Relaxed structures from a DFT study of interstitial H in amorphous InGaZnO4 (cooled at 270 K/ps)

They can include metastable forms and reference structures, such as a clean host or a free molecule. Learned potentials proposed many of the starting structures, and made any amorphous part.

A periodic cell (Ga24HIn24O96Zn24, charge +1), relaxed in r2SCAN:
169
Lattice="12.9558 0 0 0 12.9558 0 0 0 12.9558" pbc="T T T"
O 4.515 4.403 0.151
O 9.45 6.819 0.313
Zn 4.631 11.986 0.302
Ga 10.132 5.124 0.397
O 10.546 1.422 0.618
Zn 4.441 2.187 0.672
Zn 7.553 3.461 0.737
Ga 2.046 10.76 0.825
O 5.987 10.614 0.942
Ga 5.203 6.008 0.956
O 7.89 12.814 1.081
Zn 12.171 0.193 1.226
O 2.513 1.463 1.246
O 11.693 4.608 1.253
O 3.645 6.968 1.348
O 9.287 3.838 1.392
In 0.432 5.785 1.44
O 9.704 9.722 1.374
O 1.768 4.194 1.494
O 12.215 7.788 1.51
O 4.901 0.331 1.672
O 6.162 2.605 1.805
Zn 9.821 7.835 1.837
O 0.607 11.474 1.797
Ga 10.864 2.883 1.865
In 11.746 10.168 1.945
Zn 9.043 11.484 2.042
O 12.54 1.921 2.084
Ga 1.286 2.548 2.141
O 3.259 10.27 2.072
Ga 6.609 0.786 2.169
O 6.155 5.435 2.417
O 10.887 12.1 2.389
Zn 3.716 8.346 2.679
H 0.988 11.683 2.699
Ga 6.064 10.297 2.8
Zn 3.328 0.643 2.936
O 5.654 8.545 2.936
Ga 5.753 3.802 3.23
O 7.771 10.786 3.307
O 1.024 6.317 3.376
O 10.264 7.137 3.491
O 10.304 2.375 3.582
Zn 10.79 0.525 3.706
O 3.997 3.957 3.68
Zn 2.765 5.523 3.839
Zn 6.174 6.893 3.765
In 12.319 7.485 3.793
O 12.444 9.57 3.792
O 7.236 0.626 3.872
O 1.693 2.097 3.897
Ga 3.226 10.8 3.895
O 4.994 11.359 3.92
O 2.071 12.229 3.946
O 4.416 1.447 4.354
O 7.134 3.448 4.428
O 3.01 9.073 4.454
O 4.374 6.574 4.681
Ga 3.142 2.754 4.931
Ga 8.064 1.871 4.993
O 7.54 6.653 5.036
Ga 8.337 11.222 4.967
O 9.452 12.747 5.114
Zn 11.165 3.034 5.174
In 9.337 7.682 5.277
In 5.541 12.934 5.279
In 1.123 0.549 5.388
O 11.987 0.868 5.393
O 9.373 9.797 5.498
O 2.405 4.478 5.598
In 8.153 4.747 5.672
Ga 4.04 8.152 5.666
Zn 12.342 9.675 5.682
O 11.561 7.744 5.84
O 9.345 2.816 6.044
O 12.187 4.291 6.164
O 7.047 11.579 6.24
O 2.475 1.718 6.41
Zn 4.027 5.484 6.366
O 9.792 5.834 6.396
O 5.397 9.192 6.352
Ga 10.808 12.788 6.393
O 6.888 1.395 6.461
Ga 0.998 4.509 6.796
Ga 11.586 6.102 6.845
O 11.442 11.129 6.804
O 4.213 12.285 6.777
O 0.855 9.525 6.934
O 3.207 7.166 6.979
O 0.398 6.199 7.382
O 8.483 8.138 7.461
Ga 6.654 8.432 7.514
O 0.936 12.596 7.501
O 4.856 4.357 7.637
O 7.439 4.605 7.595
In 9.792 9.851 7.555
In 7.757 12.78 7.742
O 9.831 0.529 7.847
Zn 10.293 2.487 7.906
In 1.542 7.88 7.894
In 4.761 10.667 7.901
In 6.253 2.695 7.997
In 3.003 0.538 8.088
O 5.668 7.045 8.149
Zn 8.834 6.155 8.199
O 1.751 3.746 8.266
In 0.03 10.709 8.393
O 12.137 2.147 8.636
O 10.738 6.417 8.792
O 11.373 9.3 8.753
O 3.35 9.382 8.793
Ga 0.048 0.582 8.852
O 4.361 1.985 8.91
Ga 6.272 5.428 8.889
O 6.387 9.709 8.866
O 8.81 11.173 8.908
O 9.68 3.8 9.116
O 7.016 0.958 9.256
In 3.564 3.987 9.251
O 3.992 12.074 9.523
In 4.193 7.608 9.6
O 11.935 12.216 9.659
O 1.601 1.028 9.81
O 7.74 6.262 9.802
O 2.085 7.138 9.764
In 0.705 3.083 9.946
O 6.47 3.641 9.901
Ga 10.95 7.947 9.871
In 9.916 12.666 9.939
Ga 10.872 4.922 9.952
O 4.744 5.614 10.145
Zn 7.877 9.755 10.061
O 12.64 4.846 10.162
O 0.984 10.486 10.234
In 5.238 0.72 10.443
In 3.008 10.491 10.629
Ga 0.967 6.05 10.722
In 8.416 3.358 10.787
O 9.432 8.485 10.786
O 2.239 4.449 10.861
O 12.361 7.372 10.863
O 10.071 1.494 10.971
Zn 12.699 11.355 11.411
Zn 5.599 4.451 11.509
O 10.002 4.744 11.547
O 4.162 8.811 11.482
O 3.942 1.692 11.819
In 7.993 6.722 11.781
O 5.875 12.251 11.769
O 9.079 12.04 11.87
Zn 11.769 1.689 11.951
O 0.497 2.545 11.953
O 7.565 9.789 11.97
In 1.937 0.936 12.099
O 7.369 4.732 12.249
O 7.698 2.028 12.261
Zn 9.691 9.721 12.344
O 12.947 12.942 12.418
In 12.838 8.353 12.545
O 2.839 11.812 12.454
Ga 9.061 0.872 12.616
O 1.318 6.489 12.559
O 11.707 10.138 12.611
Ga 7.31 11.536 12.602
Zn 2.586 4.354 12.722
Zn 2.947 7.791 12.705
Zn 5.811 9.029 12.691
O 6.179 7.161 12.814
O 1.684 9.287 12.807

A periodic cell (Ga24HIn24O96Zn24, charge +1), relaxed in HSE06:
169
Lattice="12.9558 0 0 0 12.9558 0 0 0 12.9558" pbc="T T T"
O 4.504 4.419 0.152
O 9.422 6.806 0.326
Zn 4.638 12.002 0.304
Ga 10.127 5.123 0.398
O 10.566 1.422 0.599
Zn 4.446 2.175 0.669
Zn 7.573 3.449 0.734
Ga 2.05 10.755 0.829
O 5.989 10.623 0.943
Ga 5.198 6.019 0.951
O 7.893 12.827 1.075
Zn 12.191 0.195 1.226
O 2.531 1.468 1.236
O 11.695 4.611 1.23
O 3.656 6.991 1.347
O 9.303 3.832 1.389
In 0.425 5.775 1.434
O 9.715 9.733 1.376
O 1.762 4.198 1.487
O 12.212 7.765 1.502
O 4.916 0.341 1.681
O 6.171 2.613 1.808
Ga 10.888 2.881 1.843
Zn 9.802 7.847 1.831
O 0.62 11.463 1.811
In 11.745 10.184 1.946
O 12.567 1.932 2.043
Zn 9.05 11.502 2.041
Ga 1.305 2.547 2.128
O 3.262 10.275 2.079
Ga 6.622 0.795 2.173
O 6.133 5.449 2.417
O 10.901 12.107 2.376
Zn 3.739 8.362 2.686
H 1.001 11.675 2.705
Ga 6.074 10.311 2.798
Zn 3.332 0.647 2.942
O 5.67 8.563 2.957
Ga 5.74 3.818 3.219
O 7.776 10.804 3.308
O 0.992 6.305 3.368
O 10.25 7.147 3.485
O 10.356 2.382 3.558
Zn 10.783 0.525 3.716
O 3.994 3.951 3.698
Zn 2.744 5.514 3.842
Zn 6.172 6.897 3.772
In 12.298 7.48 3.765
O 12.415 9.554 3.781
O 7.242 0.66 3.88
O 1.707 2.074 3.881
Ga 3.237 10.801 3.897
O 5 11.364 3.923
O 2.076 12.218 3.958
O 4.414 1.434 4.374
O 7.1 3.497 4.445
O 3.021 9.084 4.467
O 4.36 6.581 4.683
Ga 3.135 2.738 4.929
Ga 7.993 1.926 5.01
O 7.549 6.658 5.036
Ga 8.349 11.205 4.971
O 9.496 12.684 5.096
Zn 11.14 3.054 5.16
In 9.34 7.672 5.272
In 5.542 12.928 5.284
In 1.125 0.533 5.382
O 12.004 0.831 5.396
O 9.346 9.765 5.526
O 2.388 4.464 5.597
In 8.136 4.768 5.699
Ga 4.042 8.153 5.674
Zn 12.347 9.65 5.681
O 11.565 7.72 5.815
O 9.319 2.829 6.019
O 12.172 4.292 6.164
O 7.067 11.613 6.229
O 2.46 1.704 6.403
Zn 4.004 5.474 6.354
O 9.782 5.846 6.405
O 5.39 9.188 6.373
Ga 10.822 12.756 6.384
O 6.863 1.415 6.473
Ga 0.981 4.499 6.791
Ga 11.579 6.096 6.833
O 11.445 11.099 6.811
O 4.235 12.291 6.797
O 3.22 7.167 6.993
O 0.845 9.493 6.952
O 0.387 6.187 7.374
O 8.471 8.145 7.496
Ga 6.65 8.458 7.542
O 0.946 12.572 7.497
O 4.849 4.369 7.643
O 7.424 4.615 7.609
In 9.795 9.838 7.566
In 7.763 12.793 7.737
O 9.837 0.516 7.827
Zn 10.302 2.464 7.933
In 1.536 7.847 7.879
In 4.75 10.669 7.91
In 6.226 2.697 8.011
In 3.003 0.538 8.078
Zn 8.824 6.192 8.215
O 5.685 7.083 8.221
O 1.742 3.752 8.26
In 0.035 10.689 8.395
O 12.157 2.127 8.63
Ga 0.069 0.565 8.843
O 10.732 6.414 8.809
O 11.368 9.29 8.761
O 3.368 9.383 8.806
O 6.407 9.774 8.847
O 4.34 1.993 8.908
Ga 6.261 5.433 8.899
O 8.83 11.185 8.893
O 9.687 3.775 9.14
O 6.968 0.945 9.226
In 3.55 3.991 9.238
O 3.979 12.073 9.523
In 4.162 7.601 9.611
O 11.956 12.2 9.648
O 1.612 1.027 9.791
O 7.749 6.212 9.837
O 2.063 7.135 9.752
In 0.704 3.081 9.93
O 6.452 3.64 9.901
Ga 10.945 7.945 9.885
In 9.946 12.641 9.923
Ga 10.866 4.921 9.959
O 4.721 5.609 10.138
Zn 7.879 9.79 10.064
O 12.631 4.833 10.175
O 0.998 10.481 10.226
In 5.217 0.703 10.424
In 3.01 10.493 10.622
Ga 0.956 6.045 10.723
In 8.388 3.421 10.783
O 2.232 4.45 10.845
O 9.434 8.499 10.795
O 10.122 1.442 10.948
O 12.351 7.37 10.882
Zn 12.72 11.342 11.414
Zn 5.581 4.467 11.509
O 9.983 4.766 11.547
O 4.144 8.813 11.479
O 3.949 1.666 11.816
In 7.982 6.713 11.799
O 5.88 12.277 11.772
Zn 11.801 1.655 11.943
O 0.522 2.522 11.92
O 9.08 12.039 11.861
O 7.556 9.815 11.966
In 1.952 0.933 12.088
O 7.757 2.051 12.235
O 7.346 4.735 12.263
Zn 9.692 9.745 12.344
O 0.032 12.924 12.423
O 2.847 11.793 12.456
Ga 9.1 0.879 12.574
O 1.315 6.478 12.558
In 12.828 8.345 12.558
O 11.72 10.133 12.623
Ga 7.308 11.559 12.602
Zn 2.582 4.372 12.712
Zn 2.929 7.799 12.713
Zn 5.813 9.042 12.676
O 6.177 7.171 12.81
O 1.659 9.279 12.836

A periodic cell (Ga24HIn24O96Zn24, charge -1), relaxed in r2SCAN:
169
Lattice="12.9558 0 0 0 12.9558 0 0 0 12.9558" pbc="T T T"
O 4.486 4.417 0.143
Ga 10.129 5.131 0.43
O 9.413 6.811 0.395
Zn 4.616 11.877 0.367
O 10.561 1.386 0.642
Zn 4.47 2.22 0.62
Zn 7.544 3.472 0.764
Ga 1.973 10.798 0.833
O 6.069 10.572 0.931
Ga 5.234 5.992 0.953
O 7.912 12.802 1.078
O 2.571 1.583 1.218
Zn 12.343 0.109 1.292
O 11.699 4.613 1.25
O 3.685 6.976 1.335
O 9.299 3.805 1.372
O 9.797 9.714 1.388
O 1.73 4.293 1.542
In 0.378 5.882 1.489
O 12.224 7.812 1.453
O 4.934 0.324 1.63
O 0.491 11.401 1.63
O 6.153 2.596 1.805
Ga 10.89 2.853 1.857
Zn 10.015 7.825 1.864
O 3.344 10.304 1.945
O 12.583 1.917 2.035
In 11.82 10.18 1.985
Zn 9.123 11.5 2.022
Ga 6.631 0.773 2.148
Ga 1.303 2.607 2.132
O 6.142 5.376 2.426
O 10.913 12.117 2.456
Zn 3.787 8.388 2.614
Ga 6.197 10.247 2.783
Zn 3.428 0.745 2.894
O 5.726 8.509 2.917
Ga 5.7 3.735 3.266
O 7.881 10.762 3.287
O 1.006 6.359 3.442
O 10.348 7.084 3.538
O 10.343 2.396 3.577
O 3.941 3.983 3.669
Zn 10.83 0.547 3.753
Zn 2.74 5.534 3.848
Zn 6.184 6.841 3.76
O 12.423 9.505 3.833
Ga 3.343 10.849 3.762
O 7.252 0.613 3.854
O 1.672 2.125 3.882
O 5.141 11.315 3.879
O 2.487 12.397 3.97
In 12.348 7.487 4.075
O 4.533 1.59 4.352
O 7.121 3.424 4.43
O 3.069 9.128 4.36
O 4.38 6.582 4.681
H 0.165 11.873 4.84
Ga 3.105 2.748 4.939
Ga 8.056 1.842 5.008
O 7.555 6.629 5.033
Ga 8.372 11.228 4.963
O 9.451 12.776 5.149
Zn 11.177 3.003 5.228
In 5.524 12.932 5.242
In 1.092 0.452 5.274
In 9.36 7.643 5.301
O 11.913 1.077 5.528
O 9.363 9.771 5.483
Zn 12.774 10.365 5.465
O 2.387 4.479 5.629
Ga 4.038 8.188 5.612
In 8.132 4.713 5.688
O 11.482 7.682 5.995
O 9.321 2.812 6.05
O 12.163 4.304 6.228
O 7.053 11.566 6.205
O 2.418 1.648 6.35
Zn 3.995 5.52 6.381
O 5.382 9.203 6.36
Ga 10.795 12.881 6.447
O 6.879 1.364 6.464
O 9.734 5.774 6.478
Ga 0.982 4.507 6.832
O 11.433 11.222 6.85
O 4.282 12.316 6.814
Ga 11.548 6.064 6.936
O 3.158 7.222 6.91
O 0.867 9.594 6.909
O 0.398 6.195 7.434
O 8.476 8.149 7.485
Ga 6.648 8.441 7.515
In 9.889 9.826 7.49
O 4.802 4.36 7.645
O 7.374 4.531 7.592
O 0.954 12.584 7.604
In 7.728 12.729 7.743
O 9.765 0.573 7.891
Zn 10.276 2.509 7.924
In 1.508 7.917 7.866
In 4.738 10.666 7.923
In 6.217 2.658 7.992
In 2.96 0.527 8.061
O 5.648 7.039 8.123
Zn 8.808 6.174 8.223
O 1.727 3.702 8.282
In 0.017 10.722 8.415
O 12.107 2.154 8.694
O 10.732 6.406 8.821
O 11.387 9.3 8.793
O 3.328 9.382 8.807
Ga 0.044 0.597 8.895
O 4.333 1.959 8.882
Ga 6.231 5.402 8.864
O 6.375 9.705 8.879
O 8.851 11.143 8.875
O 9.654 3.81 9.145
O 6.974 0.906 9.258
In 3.541 3.951 9.27
O 3.948 12.056 9.529
In 4.182 7.608 9.593
O 2.072 7.145 9.734
O 11.907 12.237 9.672
O 1.599 1.071 9.847
O 7.696 6.217 9.791
O 6.43 3.603 9.907
Ga 10.963 7.939 9.892
In 9.893 12.696 9.94
In 0.683 3.091 9.992
Ga 10.85 4.919 9.985
Zn 7.925 9.744 10.019
O 4.725 5.61 10.134
O 12.617 4.849 10.202
O 0.961 10.482 10.253
In 5.202 0.672 10.438
Ga 0.963 6.067 10.724
In 2.977 10.48 10.673
In 8.381 3.349 10.8
O 9.404 8.377 10.785
O 2.23 4.471 10.868
O 12.38 7.363 10.872
O 10.07 1.537 10.99
Zn 12.655 11.388 11.412
Zn 5.565 4.437 11.498
O 4.203 8.799 11.467
O 9.928 4.839 11.557
O 3.958 1.733 11.771
In 8.038 6.677 11.772
O 9.042 12.098 11.834
O 5.833 12.209 11.788
O 7.619 9.802 11.937
Zn 11.787 1.683 12.013
O 0.508 2.594 12.009
In 1.953 0.965 12.101
O 7.685 2.027 12.286
O 7.33 4.714 12.255
O 12.952 0.041 12.364
Zn 9.682 9.635 12.356
O 11.623 10.096 12.427
In 12.876 8.425 12.506
O 2.833 11.842 12.46
Ga 9.075 0.895 12.627
O 1.349 6.486 12.566
Ga 7.32 11.55 12.579
Zn 2.974 7.79 12.699
Zn 5.867 9.011 12.654
O 1.752 9.304 12.742
Zn 2.532 4.445 12.758
O 6.216 7.144 12.808

A periodic cell (Ga24HIn24O96Zn24, charge -1), relaxed in HSE06:
169
Lattice="12.9558 0 0 0 12.9558 0 0 0 12.9558" pbc="T T T"
O 4.482 4.44 0.145
Ga 10.125 5.125 0.428
O 9.402 6.798 0.397
Zn 4.622 11.903 0.361
O 10.574 1.391 0.623
Zn 4.471 2.207 0.621
Zn 7.565 3.463 0.749
Ga 1.975 10.783 0.832
Ga 5.238 6.015 0.941
O 6.065 10.587 0.931
O 7.911 12.82 1.07
O 2.583 1.58 1.212
O 11.7 4.614 1.232
Zn 12.359 0.101 1.29
O 3.703 7.003 1.327
O 9.312 3.801 1.374
O 9.823 9.723 1.392
O 1.727 4.291 1.54
In 0.372 5.869 1.48
O 12.223 7.798 1.454
O 4.947 0.338 1.64
O 0.481 11.372 1.615
O 6.164 2.609 1.805
Ga 10.912 2.849 1.838
Zn 10.012 7.827 1.85
O 12.605 1.918 1.993
In 11.815 10.19 2.023
O 3.333 10.299 1.958
Zn 9.125 11.516 2.016
Ga 1.316 2.602 2.12
Ga 6.642 0.788 2.153
O 6.128 5.406 2.421
O 10.92 12.122 2.445
Zn 3.807 8.4 2.624
Ga 6.2 10.265 2.779
Zn 3.427 0.735 2.901
O 5.739 8.53 2.936
Ga 5.697 3.771 3.244
O 7.884 10.777 3.287
O 0.982 6.343 3.429
O 10.341 7.099 3.532
O 10.388 2.401 3.555
O 3.947 3.971 3.685
Zn 10.796 0.545 3.756
Zn 2.722 5.512 3.841
Zn 6.189 6.855 3.772
O 12.424 9.488 3.843
Ga 3.344 10.848 3.766
O 7.261 0.649 3.86
O 1.676 2.111 3.869
O 5.14 11.324 3.878
O 2.472 12.383 3.966
In 12.336 7.474 4.05
O 4.519 1.56 4.372
O 7.084 3.478 4.444
O 3.082 9.135 4.38
O 4.37 6.587 4.682
Ga 3.1 2.726 4.934
H 0.164 11.87 4.861
Ga 7.98 1.904 5.018
O 7.571 6.629 5.037
Ga 8.385 11.204 4.968
O 9.498 12.705 5.136
Zn 11.166 2.985 5.226
In 5.527 12.922 5.249
In 1.089 0.445 5.267
In 9.371 7.629 5.298
O 11.917 1.064 5.542
O 9.338 9.736 5.514
Zn 12.782 10.339 5.482
O 2.368 4.46 5.621
Ga 4.043 8.186 5.625
In 8.12 4.728 5.724
O 9.293 2.82 6.023
O 11.487 7.642 5.968
O 12.145 4.292 6.238
O 7.073 11.595 6.197
O 2.4 1.634 6.345
Zn 3.967 5.504 6.362
O 5.379 9.198 6.38
Ga 10.808 12.854 6.442
O 6.85 1.38 6.469
O 9.717 5.788 6.504
Ga 0.966 4.488 6.825
O 4.291 12.314 6.823
Ga 11.542 6.048 6.933
O 3.179 7.22 6.932
O 0.855 9.559 6.937
O 11.437 11.198 6.866
O 0.392 6.177 7.419
O 8.469 8.164 7.528
Ga 6.647 8.472 7.543
In 9.89 9.823 7.506
O 4.788 4.378 7.65
O 7.346 4.511 7.602
O 0.968 12.56 7.614
In 7.736 12.748 7.735
O 9.77 0.562 7.876
In 1.503 7.879 7.85
In 4.727 10.67 7.93
In 2.958 0.523 8.049
Zn 10.294 2.483 7.961
In 6.187 2.659 8
Zn 8.81 6.232 8.246
O 5.68 7.076 8.199
O 1.721 3.706 8.277
In 0.022 10.704 8.425
O 12.133 2.136 8.696
O 10.739 6.403 8.837
O 11.378 9.29 8.804
O 3.349 9.384 8.819
Ga 0.067 0.58 8.898
O 4.309 1.969 8.875
Ga 6.221 5.4 8.869
O 6.39 9.772 8.863
O 8.864 11.159 8.866
O 6.925 0.898 9.223
O 9.664 3.789 9.165
In 3.528 3.958 9.257
O 3.939 12.059 9.527
In 4.155 7.604 9.599
O 2.05 7.145 9.725
O 11.925 12.222 9.663
O 1.612 1.072 9.837
O 7.719 6.135 9.822
O 6.397 3.6 9.911
Ga 10.958 7.937 9.912
In 9.923 12.676 9.927
In 0.689 3.089 9.981
Ga 10.851 4.915 9.993
Zn 7.922 9.788 10.025
O 4.705 5.612 10.125
O 12.615 4.837 10.209
O 0.981 10.482 10.246
In 5.182 0.665 10.418
Ga 0.954 6.064 10.728
In 2.983 10.485 10.663
In 8.345 3.431 10.782
O 9.388 8.368 10.791
O 2.229 4.472 10.852
O 12.366 7.355 10.898
O 10.131 1.491 10.964
Zn 12.672 11.377 11.41
Zn 5.549 4.464 11.498
O 4.187 8.805 11.463
O 9.924 4.843 11.558
O 3.964 1.709 11.772
In 8.036 6.683 11.781
O 9.033 12.113 11.818
O 5.837 12.239 11.787
O 7.62 9.837 11.938
Zn 11.821 1.656 12.008
O 0.536 2.577 11.982
In 1.967 0.962 12.09
O 7.743 2.063 12.247
O 7.312 4.732 12.267
O 0.037 0.025 12.364
Zn 9.678 9.651 12.354
O 11.612 10.084 12.385
In 12.851 8.426 12.522
O 2.84 11.82 12.462
Ga 9.113 0.915 12.574
O 1.349 6.466 12.568
Zn 5.866 9.033 12.639
Ga 7.319 11.584 12.576
Zn 2.955 7.798 12.701
Zn 2.532 4.465 12.75
O 6.225 7.165 12.797
O 1.72 9.29 12.76

A periodic cell (Ga24HIn24O96Zn24, charge +1), relaxed in r2SCAN:
169
Lattice="12.9558 0 0 0 12.9558 0 0 0 12.9558" pbc="T T T"
O 4.511 4.399 0.144
O 9.449 6.808 0.342
Ga 10.133 5.114 0.418
Zn 4.593 11.924 0.363
O 10.559 1.399 0.638
Zn 4.427 2.17 0.677
Zn 7.544 3.463 0.738
Ga 1.927 10.799 0.815
Ga 5.223 5.998 0.934
O 6.015 10.599 0.94
O 7.889 12.802 1.067
Zn 12.307 0.121 1.275
O 2.519 1.447 1.278
O 11.692 4.574 1.261
O 3.668 6.968 1.32
O 9.284 3.813 1.387
In 0.422 5.772 1.446
O 9.761 9.717 1.393
O 1.768 4.186 1.509
O 12.22 7.739 1.51
O 4.899 0.316 1.695
O 0.484 11.442 1.665
O 6.149 2.602 1.794
Zn 9.903 7.833 1.846
Ga 10.86 2.85 1.871
In 11.79 10.218 1.982
O 3.257 10.318 1.984
Zn 9.059 11.478 2.033
Ga 6.62 0.789 2.126
O 12.543 1.894 2.127
Ga 1.285 2.541 2.153
O 6.16 5.42 2.406
O 10.855 12.114 2.428
Zn 3.744 8.362 2.616
Ga 6.108 10.278 2.792
O 5.676 8.531 2.916
Zn 3.345 0.663 2.996
Ga 5.751 3.789 3.232
O 7.798 10.783 3.315
O 1.023 6.291 3.39
O 10.275 7.092 3.509
O 10.275 2.377 3.603
Zn 10.79 0.533 3.71
O 3.998 3.967 3.688
Zn 6.185 6.876 3.749
O 7.292 0.65 3.822
In 12.325 7.458 3.817
O 12.42 9.525 3.823
Ga 3.229 10.789 3.789
O 1.731 2.084 3.91
Zn 2.767 5.526 3.852
O 5.027 11.326 3.904
O 2.381 12.299 4.312
O 4.495 1.508 4.374
O 7.157 3.456 4.412
O 3.025 9.065 4.37
O 4.394 6.569 4.68
Ga 8.118 1.891 4.963
Ga 3.17 2.77 4.957
O 7.534 6.671 5.05
Ga 8.346 11.214 4.979
In 5.645 0 5.164
Zn 11.157 3.059 5.182
O 9.428 12.758 5.161
In 9.35 7.675 5.282
In 1.084 0.606 5.408
O 11.964 0.896 5.412
O 9.364 9.793 5.52
O 2.412 4.476 5.622
Ga 4.027 8.162 5.618
In 8.146 4.759 5.673
Zn 12.363 9.669 5.696
O 11.559 7.739 5.874
H 3.412 12.083 5.978
O 9.352 2.836 6.061
O 12.193 4.301 6.176
O 7.006 11.591 6.225
O 6.904 1.393 6.433
O 2.517 1.705 6.421
Zn 4.037 5.512 6.379
O 9.787 5.828 6.415
O 5.364 9.206 6.367
Ga 10.806 12.793 6.413
O 4.105 12.235 6.657
Ga 1.002 4.514 6.819
O 11.447 11.134 6.808
Ga 11.586 6.105 6.876
O 3.173 7.192 6.924
O 0.873 9.542 6.951
O 0.403 6.197 7.416
O 8.474 8.134 7.467
Ga 6.646 8.41 7.506
O 0.928 12.64 7.524
O 4.839 4.349 7.636
O 7.417 4.587 7.586
In 9.801 9.839 7.568
In 7.782 12.788 7.716
O 9.835 0.551 7.862
Zn 10.296 2.512 7.914
In 1.547 7.887 7.913
In 4.744 10.616 7.932
In 6.255 2.692 7.982
O 5.639 7.034 8.135
In 2.929 0.617 8.169
Zn 8.839 6.151 8.211
O 1.741 3.705 8.277
In 0.022 10.724 8.399
O 12.129 2.171 8.66
O 10.747 6.422 8.799
O 11.378 9.301 8.768
O 3.333 9.371 8.826
Ga 0.007 0.593 8.889
O 4.363 1.986 8.922
Ga 6.266 5.418 8.885
O 6.388 9.688 8.867
O 8.806 11.18 8.892
O 9.67 3.824 9.118
O 7 0.942 9.231
In 3.554 3.999 9.255
O 4.014 12.081 9.415
In 4.21 7.604 9.639
O 11.897 12.219 9.647
O 1.57 1.038 9.844
O 7.723 6.258 9.787
O 2.107 7.121 9.766
O 6.472 3.62 9.897
Ga 10.964 7.947 9.889
In 0.695 3.096 9.988
Ga 10.868 4.93 9.965
In 9.891 12.695 9.951
O 4.753 5.604 10.149
Zn 7.894 9.743 10.052
O 12.634 4.855 10.188
O 0.996 10.565 10.219
In 5.255 0.727 10.46
Ga 0.966 6.064 10.736
In 2.997 10.494 10.665
In 8.421 3.347 10.794
O 9.41 8.431 10.774
O 2.24 4.457 10.862
O 12.39 7.386 10.864
O 10.07 1.537 10.981
Zn 12.658 11.357 11.415
Zn 5.596 4.419 11.505
O 4.193 8.819 11.482
O 9.978 4.782 11.552
O 3.936 1.696 11.815
In 8.027 6.695 11.771
O 9.042 12.087 11.841
O 5.815 12.217 11.776
Zn 11.779 1.696 12
O 0.515 2.579 12.002
O 7.597 9.805 11.964
In 1.929 0.934 12.122
O 7.363 4.719 12.242
O 7.68 2.016 12.265
O 12.921 0.03 12.352
Zn 9.683 9.67 12.355
O 2.826 11.822 12.441
O 11.643 10.086 12.485
Ga 9.071 0.888 12.629
O 1.33 6.478 12.571
In 12.842 8.367 12.564
Ga 7.298 11.554 12.579
Zn 2.576 4.362 12.731
Zn 2.948 7.802 12.7
Zn 5.848 9.018 12.69
O 1.705 9.3 12.74
O 6.205 7.152 12.796
